Relaxed structures from a DFT study of CH2CNHCH adsorbed on Rh(111)

They can include metastable forms and reference structures, such as a clean host or a free molecule. Learned potentials proposed many of the starting structures, and made any amorphous part.

A slab (C3H4NRh64), relaxed in rev-vdW-DF2 with the first 32 atoms held:
72
Lattice="10.7803 0 0 -5.3901 9.336 0 0 0 22.5" pbc="T T F"
Rh 0 1.556 6
Rh 2.695 1.556 6
Rh 5.39 1.556 6
Rh 8.085 1.556 6
Rh -1.347 3.89 6
Rh 1.347 3.89 6
Rh 4.043 3.89 6
Rh 6.738 3.89 6
Rh -2.695 6.224 6
Rh 0 6.224 6
Rh 2.695 6.224 6
Rh 5.39 6.224 6
Rh -4.043 8.558 6
Rh -1.348 8.558 6
Rh 1.348 8.558 6
Rh 4.043 8.558 6
Rh 1.347 0.778 8.2
Rh 4.043 0.778 8.2
Rh 6.738 0.778 8.2
Rh 9.433 0.778 8.2
Rh 0 3.112 8.2
Rh 2.695 3.112 8.2
Rh 5.39 3.112 8.2
Rh 8.085 3.112 8.2
Rh -1.347 5.446 8.2
Rh 1.347 5.446 8.2
Rh 4.043 5.446 8.2
Rh 6.738 5.446 8.2
Rh -2.695 7.78 8.2
Rh 0 7.78 8.2
Rh 2.695 7.78 8.2
Rh 5.39 7.78 8.2
Rh 2.684 -0.001 10.375
Rh 5.39 0.001 10.367
Rh -1.345 2.329 10.369
Rh 1.344 2.334 10.367
Rh 4.037 2.342 10.367
Rh 6.735 2.339 10.37
Rh -0.002 4.674 10.363
Rh 2.695 4.682 10.374
Rh 5.385 4.679 10.363
Rh 8.076 4.681 10.369
Rh -1.355 7.009 10.369
Rh 1.355 7.004 10.373
Rh 4.04 7.006 10.369
Rh 6.724 7.016 10.379
Rh 2.696 9.332 10.36
Rh 5.389 9.325 10.382
Rh -0.011 1.577 12.542
Rh 2.698 1.573 12.527
Rh 5.39 1.568 12.531
Rh 8.086 1.555 12.53
Rh -1.358 3.894 12.526
Rh 1.334 3.893 12.529
Rh 4.042 3.882 12.526
Rh 6.726 3.907 12.532
Rh -2.691 6.223 12.541
Rh -0.015 6.225 12.531
Rh -1.339 8.57 12.53
Rh 1.328 8.576 12.524
Rh 2.647 6.207 12.64
Rh 5.372 6.233 12.606
Rh 4.025 8.557 12.609
Rh -3.998 8.591 12.712
C 4.513 7.283 14.152
C 3.299 6.587 14.604
C -4.248 8.471 14.604
H 3.462 5.626 15.12
H 2.554 7.211 15.126
N 5.447 7.84 15.066
H -3.582 8.867 15.381
H 5.267 7.748 16.073

A slab (C3H4NRh64), relaxed in rev-vdW-DF2 with the first 32 atoms held:
72
Lattice="10.7803 0 0 -5.3901 9.336 0 0 0 22.5" pbc="T T F"
Rh 0 1.556 6
Rh 2.695 1.556 6
Rh 5.39 1.556 6
Rh 8.085 1.556 6
Rh -1.347 3.89 6
Rh 1.347 3.89 6
Rh 4.043 3.89 6
Rh 6.738 3.89 6
Rh -2.695 6.224 6
Rh 0 6.224 6
Rh 2.695 6.224 6
Rh 5.39 6.224 6
Rh -4.043 8.558 6
Rh -1.348 8.558 6
Rh 1.348 8.558 6
Rh 4.043 8.558 6
Rh 1.347 0.778 8.2
Rh 4.043 0.778 8.2
Rh 6.738 0.778 8.2
Rh 9.433 0.778 8.2
Rh 0 3.112 8.2
Rh 2.695 3.112 8.2
Rh 5.39 3.112 8.2
Rh 8.085 3.112 8.2
Rh -1.347 5.446 8.2
Rh 1.347 5.446 8.2
Rh 4.043 5.446 8.2
Rh 6.738 5.446 8.2
Rh -2.695 7.78 8.2
Rh 0 7.78 8.2
Rh 2.695 7.78 8.2
Rh 5.39 7.78 8.2
Rh 1.337 2.334 10.361
Rh 4.031 2.331 10.361
Rh 6.727 2.326 10.359
Rh 9.426 2.33 10.363
Rh -2.704 4.691 10.378
Rh -0.009 4.679 10.366
Rh 2.682 4.672 10.363
Rh 5.385 4.673 10.361
Rh -4.047 7.014 10.376
Rh -1.351 7.011 10.374
Rh 1.331 6.998 10.371
Rh 4.036 7.001 10.37
Rh -2.703 9.33 10.37
Rh -0.011 9.329 10.372
Rh 2.685 9.322 10.37
Rh 5.394 9.323 10.385
Rh 8.069 1.538 12.527
Rh -0.024 1.558 12.525
Rh 2.675 1.603 12.512
Rh 5.382 1.557 12.528
Rh -1.365 3.835 12.52
Rh 1.342 3.888 12.53
Rh 4.03 3.898 12.528
Rh 6.696 3.851 12.528
Rh 2.663 6.221 12.535
Rh 5.362 6.208 12.53
Rh 4.025 8.546 12.539
Rh 1.325 8.552 12.531
Rh -2.74 6.117 12.604
Rh -0.015 6.225 12.649
Rh -1.353 8.624 12.598
Rh -4.071 8.574 12.665
C -1.281 5.932 14.168
C -2.365 8.123 14.233
C -3.491 8.855 14.724
H -1.126 5.071 14.837
N -2.039 6.912 14.827
H 2.01 0.599 14.874
H -4.158 8.369 15.451
H -2.484 6.674 15.722

A slab (C3H4NRh64), relaxed in rev-vdW-DF2 with the first 32 atoms held:
72
Lattice="10.7803 0 0 -5.3901 9.336 0 0 0 22.5" pbc="T T F"
Rh 0 1.556 6
Rh 2.695 1.556 6
Rh 5.39 1.556 6
Rh 8.085 1.556 6
Rh -1.347 3.89 6
Rh 1.347 3.89 6
Rh 4.043 3.89 6
Rh 6.738 3.89 6
Rh -2.695 6.224 6
Rh 0 6.224 6
Rh 2.695 6.224 6
Rh 5.39 6.224 6
Rh -4.043 8.558 6
Rh -1.348 8.558 6
Rh 1.348 8.558 6
Rh 4.043 8.558 6
Rh 1.347 0.778 8.2
Rh 4.043 0.778 8.2
Rh 6.738 0.778 8.2
Rh 9.433 0.778 8.2
Rh 0 3.112 8.2
Rh 2.695 3.112 8.2
Rh 5.39 3.112 8.2
Rh 8.085 3.112 8.2
Rh -1.347 5.446 8.2
Rh 1.347 5.446 8.2
Rh 4.043 5.446 8.2
Rh 6.738 5.446 8.2
Rh -2.695 7.78 8.2
Rh 0 7.78 8.2
Rh 2.695 7.78 8.2
Rh 5.39 7.78 8.2
Rh 2.687 0 10.362
Rh 8.088 0.006 10.373
Rh 10.77 0.002 10.381
Rh 1.33 2.323 10.379
Rh 4.048 2.337 10.36
Rh 6.744 2.333 10.371
Rh 9.419 2.337 10.371
Rh -2.689 4.664 10.371
Rh -0.009 4.662 10.369
Rh 2.694 4.67 10.362
Rh 5.401 4.67 10.37
Rh -4.044 7.003 10.368
Rh -1.348 6.998 10.362
Rh 1.349 7.001 10.361
Rh 4.047 7.018 10.384
Rh 0.003 9.334 10.359
Rh 2.745 1.552 12.53
Rh 5.385 1.557 12.529
Rh 1.394 3.907 12.532
Rh 4.054 3.896 12.526
Rh 6.74 3.89 12.533
Rh -2.684 6.21 12.533
Rh -0.003 6.239 12.529
Rh 2.697 6.218 12.519
Rh 5.396 6.224 12.538
Rh -4.014 8.54 12.533
Rh 1.31 8.536 12.517
Rh -1.352 8.554 12.526
Rh 8.02 1.549 12.611
Rh 0.109 1.554 12.602
Rh -1.353 3.896 12.637
Rh 4.04 8.536 12.649
C -0.421 3.015 14.145
C 9.029 0.934 14.206
N -0.782 1.79 14.734
C 3.573 8.934 14.713
H 0.246 3.573 14.823
H 2.584 8.505 14.905
H 4.349 8.6 15.419
H -0.285 1.488 15.583

A slab (C3H4NRh64), relaxed in rev-vdW-DF2 with the first 32 atoms held:
72
Lattice="10.7803 0 0 -5.3901 9.336 0 0 0 22.5" pbc="T T F"
Rh 0 1.556 6
Rh 2.695 1.556 6
Rh 5.39 1.556 6
Rh 8.085 1.556 6
Rh -1.347 3.89 6
Rh 1.347 3.89 6
Rh 4.043 3.89 6
Rh 6.738 3.89 6
Rh -2.695 6.224 6
Rh 0 6.224 6
Rh 2.695 6.224 6
Rh 5.39 6.224 6
Rh -4.043 8.558 6
Rh -1.348 8.558 6
Rh 1.348 8.558 6
Rh 4.043 8.558 6
Rh 1.347 0.778 8.2
Rh 4.043 0.778 8.2
Rh 6.738 0.778 8.2
Rh 9.433 0.778 8.2
Rh 0 3.112 8.2
Rh 2.695 3.112 8.2
Rh 5.39 3.112 8.2
Rh 8.085 3.112 8.2
Rh -1.347 5.446 8.2
Rh 1.347 5.446 8.2
Rh 4.043 5.446 8.2
Rh 6.738 5.446 8.2
Rh -2.695 7.78 8.2
Rh 0 7.78 8.2
Rh 2.695 7.78 8.2
Rh 5.39 7.78 8.2
Rh -0.006 0.015 10.378
Rh 2.691 0.025 10.378
Rh 5.387 0.007 10.375
Rh 8.084 -0.001 10.368
Rh -1.344 2.333 10.375
Rh 1.341 2.336 10.369
Rh 4.031 2.343 10.368
Rh 6.735 2.339 10.37
Rh -2.697 4.674 10.358
Rh 0.005 4.667 10.37
Rh 2.7 4.675 10.359
Rh 5.388 4.679 10.355
Rh -4.052 7.02 10.36
Rh -1.348 7.017 10.363
Rh 1.351 6.999 10.372
Rh 4.031 7 10.38
Rh 5.401 1.564 12.541
Rh 8.074 1.55 12.533
Rh -1.401 3.909 12.518
Rh 1.241 3.938 12.545
Rh 6.746 3.905 12.534
Rh -2.703 6.246 12.523
Rh 5.418 6.243 12.519
Rh -0.036 6.254 12.525
Rh 1.358 8.534 12.538
Rh -4.042 8.558 12.521
Rh -1.356 8.581 12.541
Rh 4.021 8.551 12.535
Rh -0.039 1.534 12.647
Rh 2.73 1.584 12.644
Rh 4.117 3.893 12.592
Rh 2.702 6.173 12.704
C 1.802 2.554 14.138
C 3.157 4.698 14.141
C 0.625 1.865 14.644
N 2.071 3.853 14.595
H 3.649 5.2 14.991
H 0.797 0.866 15.062
H -0.085 2.465 15.238
H 1.494 4.198 15.375

A slab (C3H4NRh64), relaxed in rev-vdW-DF2 with the first 32 atoms held:
72
Lattice="10.7803 0 0 -5.3901 9.336 0 0 0 22.5" pbc="T T F"
Rh 0 1.556 6
Rh 2.695 1.556 6
Rh 5.39 1.556 6
Rh 8.085 1.556 6
Rh -1.347 3.89 6
Rh 1.347 3.89 6
Rh 4.043 3.89 6
Rh 6.738 3.89 6
Rh -2.695 6.224 6
Rh 0 6.224 6
Rh 2.695 6.224 6
Rh 5.39 6.224 6
Rh -4.043 8.558 6
Rh -1.348 8.558 6
Rh 1.348 8.558 6
Rh 4.043 8.558 6
Rh 1.347 0.778 8.2
Rh 4.043 0.778 8.2
Rh 6.738 0.778 8.2
Rh 9.433 0.778 8.2
Rh 0 3.112 8.2
Rh 2.695 3.112 8.2
Rh 5.39 3.112 8.2
Rh 8.085 3.112 8.2
Rh -1.347 5.446 8.2
Rh 1.347 5.446 8.2
Rh 4.043 5.446 8.2
Rh 6.738 5.446 8.2
Rh -2.695 7.78 8.2
Rh 0 7.78 8.2
Rh 2.695 7.78 8.2
Rh 5.39 7.78 8.2
Rh 0.005 4.673 10.337
Rh -0.003 0.007 10.383
Rh 8.087 0.005 10.364
Rh 1.327 2.329 10.378
Rh 4.034 2.33 10.376
Rh 6.744 2.342 10.373
Rh 9.431 2.325 10.377
Rh 2.688 4.661 10.365
Rh 5.391 4.664 10.363
Rh 8.075 4.677 10.357
Rh -4.039 6.998 10.391
Rh -1.372 6.992 10.386
Rh 1.337 7.003 10.362
Rh 4.047 7.008 10.366
Rh -2.707 9.334 10.37
Rh -0.008 9.334 10.368
Rh 5.379 1.541 12.537
Rh 2.65 1.558 12.541
Rh -1.347 3.948 12.497
Rh 1.347 3.897 12.525
Rh 4.031 3.884 12.531
Rh 6.696 3.886 12.532
Rh 0.025 6.245 12.512
Rh 2.69 6.221 12.531
Rh 5.372 6.223 12.534
Rh 4.033 8.53 12.52
Rh -1.369 8.565 12.536
Rh 1.334 8.557 12.53
Rh 8.063 1.522 12.637
Rh -4.05 8.561 12.553
Rh -0.066 1.587 12.741
Rh -2.712 6.213 12.732
C 9.295 1.719 14.275
C -1.852 4.082 14.33
C -2.363 5.391 14.707
H 9.34 0.878 14.982
N 9.021 2.927 14.999
H -1.588 6.077 15.085
H 7.517 5.399 15.341
H 8.792 2.872 15.999
